Relaxed surfaces of GaMg6Zn7Te7Se7 (R3)

Miller indices refer to the conventional cell with roughly a = 11.2 Å, c = 41.2 Å. A slab's termination, or an adsorbate's site, needn't be the most stable one. Unless it was free, the lattice is the bulk crystal's, which may come from another functional.

A (10-17) slab (6 Ga, 36 Mg, 42 Se, 42 Te and 42 Zn atoms), relaxed in r2SCAN with the first 72 atoms held:
168
Lattice="11.3463 0 0 -5.6731 26.8011 0 0 0 29.4879" pbc="T T F"
Te -4.036 24.928 11.43
Zn 4.933 9.999 11.547
Se 4.007 5.236 11.575
Mg 7.236 17.205 11.666
Te 6.51 12.113 11.892
Mg 6.409 4.397 11.974
Se -2.614 19.216 11.995
Zn -1.635 24.028 11.974
Se 8.091 6.349 12.248
Te 0 26.169 12.151
Zn -2.376 11.28 12.331
Te -0.829 13.365 12.586
Mg -0.839 5.589 12.737
Zn 2.483 25.285 12.735
Se 1.759 20.483 12.762
Te 9.738 0.553 12.953
Zn 1.584 12.453 13.042
Se 0.767 7.69 13.13
Mg 4.107 19.581 13.05
Te 3.234 14.487 13.329
Se 5.673 21.596 13.38
Mg 3.278 6.855 13.462
Zn -4.842 26.375 13.478
Te 2.403 1.731 13.666
Se 4.922 8.818 13.743
Mg -3.249 20.852 13.82
Zn 5.673 13.647 13.862
Mg 7.332 7.946 14.122
Te 7.275 15.726 14.079
Se -1.548 22.795 14.093
Zn 4.824 0.906 14.201
Te 6.448 2.959 14.354
Se 9.057 9.945 14.495
Te 0 17.06 14.549
Zn -1.562 14.994 14.571
Mg 0.87 22.006 14.573
Se 2.403 24.062 14.86
Zn 8.841 2.053 14.978
Ga 0 9.148 14.97
Te -0.795 4.114 15.108
Se 1.522 11.082 15.183
Zn 2.302 16.09 15.234
Mg 4.815 23.173 15.225
Te 4.032 18.112 15.46
Se -4.818 25.016 15.506
Mg 4.057 10.358 15.624
Zn 1.673 3.286 15.724
Te 3.261 5.385 15.823
Se 5.673 12.367 15.976
Zn 6.465 17.339 15.999
Mg -2.433 24.322 15.975
Ga 0 0.744 16.203
Te -3.203 19.34 16.203
Se -0.855 26.355 16.248
Zn 5.673 4.467 16.378
Mg 8.128 11.601 16.376
Te 7.311 6.533 16.518
Zn -0.74 18.405 16.636
Se -1.666 13.642 16.663
Mg 1.563 25.611 16.755
Te 0.837 20.519 16.98
Se 8.732 0.821 17.084
Zn 9.712 5.633 17.062
Mg 0.736 12.803 17.062
Te 0 7.774 17.239
Se 2.417 14.755 17.337
Zn 3.298 19.686 17.42
Te 4.844 21.771 17.675
Zn 2.483 6.89 17.823
Mg 4.835 13.995 17.825
Se 1.759 2.088 17.85
Te 4.065 8.959 18.042
Se -3.221 24.998 6.974
Te 4.861 5.147 7.215
Se 7.196 11.898 7.432
Te -1.598 19.105 7.658
Te 8.9 6.193 8.029
Se 0.71 26.33 8.043
Se -0.029 13.218 8.117
Zn 3.942 3.117 8.15
Mg -1.196 24.533 8.153
Mg -1.943 11.617 8.302
Zn 7.063 4.495 8.404
Te 2.429 20.226 8.393
Se 10.524 0.601 8.526
Zn -2.604 17.08 8.537
Te 1.603 7.426 8.808
Mg -4.3 26.119 8.822
Se 4.094 14.46 8.877
Mg 3.059 25.731 8.864
Zn 0.619 18.482 8.99
Te 6.424 21.457 9.048
Mg 2.239 12.839 9.052
Zn -0.225 5.705 9.181
Mg 6.329 13.323 9.187
Te 5.642 8.643 9.449
Zn 4.015 6.641 9.484
Zn 4.654 19.679 9.528
Se 3.323 1.474 9.615
Zn -2.644 20.468 9.799
Ga 5.699 0.768 9.936
Se 8.045 15.428 9.928
Te -0.8 22.476 10.024
Se 7.213 2.735 10.121
Zn 7.968 7.687 10.075
Mg -0.764 14.632 10.055
Te -1.647 9.691 10.376
Se 0.848 16.539 10.439
Mg 9.801 1.953 10.502
Zn 1.703 21.635 10.508
Zn 0.803 8.908 10.818
Mg 3.279 15.864 10.77
Te 3.287 23.752 10.756
Se 0.007 3.996 10.881
Te 2.464 10.919 11.105
Se 4.821 17.944 11.195
Zn 5.768 22.787 11.19
Ga -0.053 19.162 11.336
Mg 2.432 3.255 11.379
Zn -4.062 20.833 18.024
Mg 4.074 1.147 18.225
Se 6.445 16.068 18.186
Se 5.708 3.186 18.466
Te -2.483 22.901 18.542
Zn 6.48 8.007 18.55
Mg -2.459 15.134 18.657
Te 8.12 10.11 18.757
Se -0.767 17.101 18.775
Mg 8.116 2.366 19.031
Se 9.8 4.368 19.138
Zn -0.033 21.949 19.08
Te 1.458 24.138 19.159
Mg 1.658 16.293 19.287
Zn -0.796 9.272 19.383
Te 0.866 11.324 19.46
Se 3.389 18.314 19.505
Mg 0.849 3.446 19.839
Te 5.54 25.464 19.815
Mg 4.886 5.071 19.888
Se 2.421 5.601 19.915
Zn -3.295 25.005 19.926
Zn 3.271 10.429 20.141
Ga 5.688 17.473 20.08
Zn 3.782 23.605 20.104
Mg -1.538 19.029 20.166
Se -4.103 19.455 20.199
Zn 7.418 12.049 20.316
Te 4.862 12.582 20.277
Mg 5.883 21.609 20.366
Mg 9.036 6.225 20.633
Zn 0.719 26.198 20.577
Se 6.533 6.796 20.719
Te 3.922 0.009 20.793
Zn 0.033 13.288 20.906
Mg 2.444 20.234 20.953
Te -2.441 13.907 21.195
Se -0.014 20.704 21.176
Zn 10.556 0.707 21.361
Mg 1.671 7.534 21.36
Te 7.983 1.141 21.524
Se -0.791 8.032 21.454
Zn 4.052 14.694 21.618
Te 1.542 15.146 21.834
Se 3.996 21.978 21.892
Ga 5.898 9.268 21.997
Se 3.328 9.202 22.21
Te 0.702 2.457 22.319
Te 5.711 16.467 22.388

A (10-14) slab (4 Ga, 24 Mg, 28 Se, 28 Te and 28 Zn atoms), relaxed in r2SCAN with the first 44 atoms held:
112
Lattice="11.3463 0 0 0 19.0859 0 0 0 28.0214" pbc="T T F"
Se 0.767 14.154 11.422
Te 6.51 18.747 11.408
Mg 3.24 3.595 11.453
Mg 3.278 13.261 11.52
Zn 8.971 17.827 11.61
Zn 8.841 8.229 11.701
Se 4.818 5.482 12.259
Se 4.922 15.078 12.314
Te 10.517 0.683 12.411
Te 10.551 10.18 12.376
Mg 7.332 14.136 12.446
Mg 7.236 4.629 12.549
Ga 0 6.64 12.533
Zn 1.584 18.768 12.607
Zn 1.673 9.217 12.749
Se 9.057 15.964 13.339
Te 3.234 1.566 13.426
Se 8.732 6.48 13.402
Te 3.261 11.215 13.404
Ga 0 15.069 13.585
Zn 5.673 0.615 13.716
Zn 5.673 10.181 13.694
Se 1.522 16.876 14.305
Te 7.311 12.136 14.379
Te 7.275 2.561 14.48
Mg 4.107 6.55 14.516
Se 1.759 7.496 14.479
Mg 4.057 16.061 14.537
Zn 9.712 11.123 14.664
Zn 9.784 1.724 14.758
Te 0 3.721 15.288
Se 5.673 8.405 15.371
Te 0 13.14 15.406
Se 5.673 17.903 15.413
Mg 8.097 7.57 15.596
Mg 8.128 17.058 15.593
Zn 2.302 2.604 15.69
Zn 2.483 12.132 15.733
Te 4.032 4.492 16.446
Se 9.799 9.37 16.377
Se 9.68 18.949 16.414
Te 4.065 14.068 16.495
Mg 0.87 8.482 16.63
Mg 0.736 18.034 16.575
Te 1.584 5.404 7
Se 7.192 10.237 7.149
Se 7.131 0.68 7.167
Te 1.466 14.828 7.207
Mg 9.384 0.194 7.894
Zn 3.781 4.742 8.027
Mg 9.401 9.695 7.978
Te 5.642 6.535 8.08
Zn 3.75 14.287 8.084
Te 5.615 16.07 8.066
Se 11.243 1.859 8.16
Se 11.278 11.37 8.212
Mg 2.095 1.021 8.882
Mg 2.122 10.531 8.966
Zn 7.778 15.161 9.02
Zn 7.767 5.589 9.089
Se 4.038 2.624 9.222
Mg 6.481 1.661 9.316
Zn 0.901 6.154 9.327
Mg 6.467 11.224 9.268
Se 4.026 12.193 9.311
Te 9.737 16.844 9.28
Te 9.755 7.253 9.361
Zn 0.84 15.828 9.469
Se 8.067 13.114 10.237
Se 8.021 3.559 10.331
Te 2.444 17.773 10.323
Mg 10.486 2.745 10.418
Te 2.408 8.191 10.38
Mg 10.519 12.291 10.435
Zn 4.918 7.266 10.515
Zn 4.945 16.834 10.505
Se 0.828 4.543 11.232
Te 6.446 9.273 11.344
Zn 6.469 12.975 16.741
Zn 6.433 3.497 16.809
Se 2.417 0.72 17.336
Se 2.467 10.336 17.403
Te 8.112 5.485 17.515
Te 8.077 15.013 17.521
Zn 10.545 4.313 17.705
Mg 4.881 9.356 17.682
Mg 4.866 18.956 17.653
Zn 10.49 13.969 17.836
Te 0.981 6.297 18.412
Se 6.507 11.238 18.431
Te 0.951 15.884 18.395
Se 6.455 1.722 18.471
Mg 8.979 10.471 18.628
Mg 8.91 0.955 18.68
Zn 3.644 5.281 18.952
Zn 3.532 14.959 18.993
Mg 1.602 2.31 19.177
Mg 1.7 11.876 19.275
Zn 7.204 7.021 19.396
Se 10.512 2.729 19.527
Se 10.578 12.262 19.498
Zn 7.174 16.51 19.47
Zn 10.631 7.346 19.824
Te 4.743 7.491 19.772
Te 4.728 17.118 19.784
Zn 10.634 16.944 19.863
Ga 6.007 13.144 20.395
Se 3.319 3.508 20.53
Se 3.403 13.154 20.562
Te 8.765 8.575 20.802
Te 8.727 18.078 20.858
Ga 5.365 1.968 21.005

A (11-20) slab (4 Ga, 24 Mg, 28 Se, 28 Te and 28 Zn atoms), relaxed in r2SCAN with the first 40 atoms held:
112
Lattice="15.347 0 0 6.9586 17.7721 0 0 0 25.6003" pbc="T T F"
Se 18.727 10.79 11.121
Te 9.151 6.411 11.201
Mg 11.704 7.633 11.162
Zn 5.652 11.934 11.183
Te 12.736 15.29 11.237
Zn 2.038 3.092 11.272
Mg 15.265 16.448 11.258
Se 15.146 2.12 11.358
Zn 19.193 15.778 11.901
Te 3.925 1.333 12.002
Se 13.429 5.897 12.002
Mg 9.938 11.482 12.023
Se 16.964 14.667 12.016
Mg 6.442 2.544 12.054
Zn 15.669 6.894 12.082
Te 7.412 10.224 12.069
Se 11.584 9.667 12.658
Zn 13.805 10.675 12.767
Te 5.576 13.986 12.833
Mg 8.153 15.156 12.839
Zn 10.431 1.807 12.897
Te 2.156 5.19 12.86
Mg 4.656 6.409 12.877
Se 8.142 0.703 12.983
Te 12.219 0.039 13.631
Se 6.366 4.604 13.606
Zn 12.102 14.45 13.637
Mg 14.767 1.253 13.706
Zn 8.587 5.733 13.71
Te 15.665 8.974 13.664
Mg 18.214 10.117 13.656
Se 9.867 13.443 13.724
Zn 3.307 0.568 14.423
Te 10.393 3.908 14.443
Mg 12.974 5.05 14.414
Mg 16.4 13.961 14.434
Se 8.09 17.207 14.417
Se 4.579 8.39 14.521
Zn 6.885 9.339 14.532
Te 13.888 12.738 14.477
Te 13.133 13.858 6.848
Te 9.624 5.015 6.902
Se 3.83 9.471 7.336
Mg 11.963 5.917 7.714
Mg 15.41 14.863 7.737
Te 7.938 8.755 7.755
Zn 5.952 10.358 7.835
Se 17.424 13.352 7.924
Te 11.181 17.652 7.85
Se 13.961 4.435 8.01
Ga 1.537 0.857 8.41
Mg 10.226 9.979 8.492
Mg 6.529 1.008 8.574
Zn 16.022 5.342 8.591
Zn 19.341 14.483 8.587
Te 2.65 3.742 8.686
Se 12.226 8.36 8.698
Te 6.116 12.833 8.674
Se 15.6 17.26 8.817
Zn 9.18 4.462 9.319
Mg 4.991 4.937 9.338
Zn 14.336 9.332 9.302
Zn 12.688 13.438 9.278
Mg 8.582 13.888 9.334
Zn 10.85 0.331 9.369
Ga 18.8 8.908 9.531
Te 19.958 16.747 9.535
Se 6.907 3.3 9.632
Te 16.349 7.733 9.592
Se 10.455 12.221 9.613
Zn 7.475 8.237 10.295
Mg 17.04 12.648 10.331
Zn 10.838 16.945 10.334
Te 10.874 2.665 10.439
Se 5.096 7.243 10.444
Te 14.425 11.611 10.386
Mg 13.513 3.777 10.456
Se 8.562 16.055 10.491
Ga 11.036 8.743 15.055
Te 12.252 16.676 15.14
Se 18.061 12.147 15.203
Ga 7.859 0.002 15.32
Se 14.651 3.276 15.34
Zn 16.837 4.523 15.345
Zn 20.341 13.242 15.34
Te 8.68 7.655 15.459
Se 12.678 7.164 15.878
Te 3.476 2.73 15.956
Mg 6.163 4.014 16.146
Zn 14.936 8.091 16.14
Mg 9.345 12.467 16.091
Se 16.199 16.003 16.054
Zn 18.512 16.97 16.115
Te 6.736 11.4 16.197
Zn 9.867 2.473 16.522
Zn 13.304 11.216 16.492
Mg 4.012 7.043 16.715
Se 11.015 10.587 16.659
Se 7.553 1.839 16.804
Zn 10.825 15.557 16.802
Mg 7.351 16.245 16.798
Te 16.698 6.381 17.122
Te 20.172 15.163 17.061
Mg 17.45 10.583 17.159
Mg 13.909 1.886 17.325
Zn 4.7 10.09 17.36
Zn 1.957 1.658 17.531
Se 5.958 5.927 17.643
Se 9.112 14.487 17.756
Te 11.424 1.133 17.988
Te 14.946 10.029 18.009
Se 0.327 0.488 18.534
